Relaxed structures: Pm-3m TmAu(100) on I4/mmm TaNi2(001)

4 cells of TmAu(100) on 5 of TaNi2(001), with [001] along [2-10]; the film is strained by −0.1% and −0.1% in the plane and +0.2% along its normal. The learned potential PET-MAD placed the film on the substrate, for up to three pairs of terminations. DFT then relaxed up to 6 Å on each side of the interface, with the rest of the substrate held and the rest of the film rigid, and the same atoms of each slab alone.

The interface (16 Au, 30 Ni, 15 Ta and 16 Tm atoms), relaxed in r2SCAN+rVV10:
77
Lattice="3.1348 6.2696 0 -6.2696 3.1348 0 0 0 38.4" pbc="T T F"
Ni -1.573 1.565 6.733
Ni -4.708 4.7 6.733
Ni -1.573 4.7 6.733
Ni 1.562 4.7 6.733
Ni -1.573 7.835 6.733
Ta -3.139 3.131 7.959
Ta -0.004 3.131 7.959
Ta -3.139 6.266 7.959
Ta -0.004 6.266 7.959
Ta 3.13 6.266 7.959
Ni -1.57 1.569 9.311
Ni -4.704 4.704 9.311
Ni -1.57 4.704 9.311
Ni 1.565 4.704 9.311
Ni -1.57 7.838 9.311
Ni -0.002 0.001 10.577
Ni -3.137 3.136 10.577
Ni -0.002 3.136 10.577
Ni -3.137 6.27 10.577
Ni -0.002 6.27 10.577
Ta -1.567 1.567 11.883
Ta -4.702 4.702 11.883
Ta -1.567 4.702 11.883
Ta 1.567 4.702 11.883
Ta -1.567 7.837 11.883
Ni -0.015 0.023 13.191
Ni -3.12 3.11 13.19
Ni -0.024 3.12 13.191
Ni -3.135 6.27 13.225
Ni 0.024 6.284 13.19
Ni -1.566 1.567 14.488
Ni 1.566 4.645 14.486
Ni -4.646 4.701 14.485
Ni -1.567 4.758 14.484
Ni -1.624 7.838 14.485
Ta 0.061 3.06 15.755
Ta -3.059 3.195 15.752
Ta 3.061 6.207 15.754
Ta -0.061 6.344 15.751
Ta -3.136 6.27 16
Ni -4.838 4.449 17.057
Ni -1.321 4.563 17.056
Ni 1.313 4.846 17.059
Ni -1.42 8.085 17.058
Ni -1.57 1.565 17.174
Tm 0.597 2.917 18.963
Tm -2.914 3.712 18.972
Tm -0.572 6.481 18.966
Tm -3.342 8.813 18.956
Au -1.552 1.566 20.551
Au -3.131 6.257 20.681
Au -4.725 3.117 21.167
Au -0.07 4.67 21.165
Tm 0.756 2.323 22.546
Tm 2.301 5.461 22.53
Tm -0.815 7.043 22.548
Tm -2.382 3.897 22.562
Au -1.604 1.546 24.28
Au -4.738 3.113 24.28
Au -0.036 4.681 24.28
Au -3.171 6.248 24.28
Tm 0.747 2.33 26.038
Tm -2.387 3.897 26.038
Tm 2.315 5.465 26.038
Tm -0.82 7.032 26.038
Au -1.605 1.549 27.837
Au -4.74 3.116 27.837
Au -0.038 4.684 27.837
Au -3.172 6.251 27.837
Tm 0.743 2.329 29.692
Tm -2.392 3.896 29.692
Tm 2.31 5.463 29.692
Tm -0.825 7.031 29.692
Au -1.611 1.546 31.306
Au -4.746 3.113 31.306
Au -0.043 4.681 31.306
Au -3.178 6.248 31.306

The strained slab of Pm-3m TmAu(100) alone (16 Au and 16 Tm atoms), relaxed in r2SCAN+rVV10:
32
Lattice="3.1348 6.2696 0 -6.2696 3.1348 0 0 0 25.6" pbc="T T F"
Tm 0.755 2.33 6.957
Tm -2.38 3.897 6.957
Tm 2.322 5.465 6.957
Tm -0.812 7.032 6.957
Au -1.596 1.546 8.444
Au -4.731 3.114 8.444
Au -0.029 4.681 8.444
Au -3.164 6.248 8.444
Tm 0.754 2.33 10.292
Tm -2.38 3.897 10.292
Tm 2.322 5.465 10.292
Tm -0.813 7.032 10.292
Au -1.597 1.546 11.989
Au -4.732 3.113 11.989
Au -0.03 4.681 11.989
Au -3.165 6.248 11.989
Tm 0.754 2.329 13.747
Tm -2.381 3.897 13.747
Tm 2.321 5.464 13.747
Tm -0.814 7.032 13.747
Au -1.599 1.549 15.546
Au -4.734 3.116 15.546
Au -0.031 4.684 15.546
Au -3.166 6.251 15.546
Tm 0.749 2.328 17.401
Tm -2.386 3.896 17.401
Tm 2.317 5.463 17.401
Tm -0.818 7.03 17.401
Au -1.605 1.545 19.015
Au -4.739 3.113 19.015
Au -0.037 4.68 19.015
Au -3.172 6.248 19.015

The interface (16 Au, 30 Ni, 15 Ta and 16 Tm atoms), relaxed in r2SCAN+rVV10:
77
Lattice="3.1348 6.2696 0 -6.2696 3.1348 0 0 0 38.4" pbc="T T F"
Ni -1.573 1.565 7.035
Ni -4.708 4.7 7.035
Ni -1.573 4.7 7.035
Ni 1.562 4.7 7.035
Ni -1.573 7.835 7.035
Ta -3.139 3.131 8.261
Ta -0.004 3.131 8.261
Ta -3.139 6.266 8.261
Ta -0.004 6.266 8.261
Ta 3.13 6.266 8.261
Ni -1.57 1.569 9.613
Ni -4.704 4.704 9.613
Ni -1.57 4.704 9.613
Ni 1.565 4.704 9.613
Ni -1.57 7.838 9.613
Ni -0.002 0.001 10.879
Ni -3.137 3.136 10.879
Ni -0.002 3.136 10.879
Ni -3.137 6.27 10.879
Ni -0.002 6.27 10.879
Ta -1.567 1.567 12.185
Ta -4.702 4.702 12.185
Ta -1.567 4.702 12.185
Ta 1.567 4.702 12.185
Ta -1.567 7.837 12.185
Ni -0.015 0.017 13.498
Ni -3.153 3.12 13.498
Ni 0.016 3.15 13.497
Ni -3.12 6.252 13.497
Ni -0.001 6.27 13.497
Ni -1.548 1.611 14.802
Ni -4.705 4.703 14.769
Ni -1.587 4.658 14.801
Ni 1.61 4.683 14.801
Ni -1.612 7.855 14.802
Ta 0 6.269 16.045
Ta -0.003 0.046 16.103
Ta -3.185 3.134 16.102
Ta 0.045 3.137 16.102
Ta -3.135 6.221 16.101
Ni -1.84 1.653 17.38
Ni -1.301 4.623 17.379
Ni -4.706 4.703 17.36
Ni 1.651 4.966 17.379
Ni -1.649 7.562 17.38
Au -0.309 0.642 18.998
Au -3.786 2.831 18.998
Au 0.636 3.438 18.999
Au -2.837 5.623 19
Tm -0.006 6.269 19.74
Tm -1.575 3.136 20.512
Tm -3.143 7.835 20.512
Tm -4.711 4.701 20.93
Au -1.049 0.71 22.136
Au -3.852 2.091 22.133
Au 0.701 4.178 22.138
Au -2.104 5.56 22.143
Tm -1.574 3.138 23.965
Tm -4.708 4.705 23.965
Tm -0.006 6.273 23.965
Tm -3.141 7.84 23.965
Au -0.79 0.787 25.723
Au -3.925 2.354 25.723
Au 0.777 3.922 25.723
Au -2.357 5.489 25.723
Tm -1.571 3.139 27.547
Tm -4.706 4.706 27.547
Tm -0.004 6.273 27.547
Tm -3.139 7.841 27.547
Au -0.79 0.79 29.466
Au -3.925 2.357 29.466
Au 0.778 3.925 29.466
Au -2.357 5.492 29.466
Tm -1.57 3.142 31.125
Tm -4.705 4.71 31.125
Tm -0.003 6.277 31.125
Tm -3.138 7.845 31.125

The strained slab of Pm-3m TmAu(100) alone (16 Au and 16 Tm atoms), relaxed in r2SCAN+rVV10:
32
Lattice="3.1348 6.2696 0 -6.2696 3.1348 0 0 0 25.6" pbc="T T F"
Au -0.708 0.817 6.841
Au -3.956 2.441 6.84
Au 0.805 3.842 6.841
Au -2.444 5.466 6.84
Tm -0.008 6.276 8.292
Tm -1.575 3.141 8.37
Tm -3.142 7.843 8.373
Tm -4.71 4.709 8.457
Au -0.847 0.77 10.16
Au -3.905 2.302 10.16
Au 0.755 3.98 10.16
Au -2.302 5.511 10.16
Tm -1.574 3.14 11.85
Tm -4.709 4.708 11.85
Tm -0.007 6.275 11.85
Tm -3.142 7.843 11.85
Au -0.791 0.789 13.608
Au -3.925 2.357 13.608
Au 0.777 3.924 13.608
Au -2.358 5.492 13.608
Tm -1.572 3.141 15.433
Tm -4.707 4.708 15.433
Tm -0.004 6.276 15.433
Tm -3.139 7.843 15.433
Au -0.79 0.792 17.351
Au -3.925 2.36 17.351
Au 0.777 3.927 17.351
Au -2.358 5.495 17.351
Tm -1.571 3.145 19.01
Tm -4.705 4.712 19.01
Tm -0.003 6.279 19.01
Tm -3.138 7.847 19.01
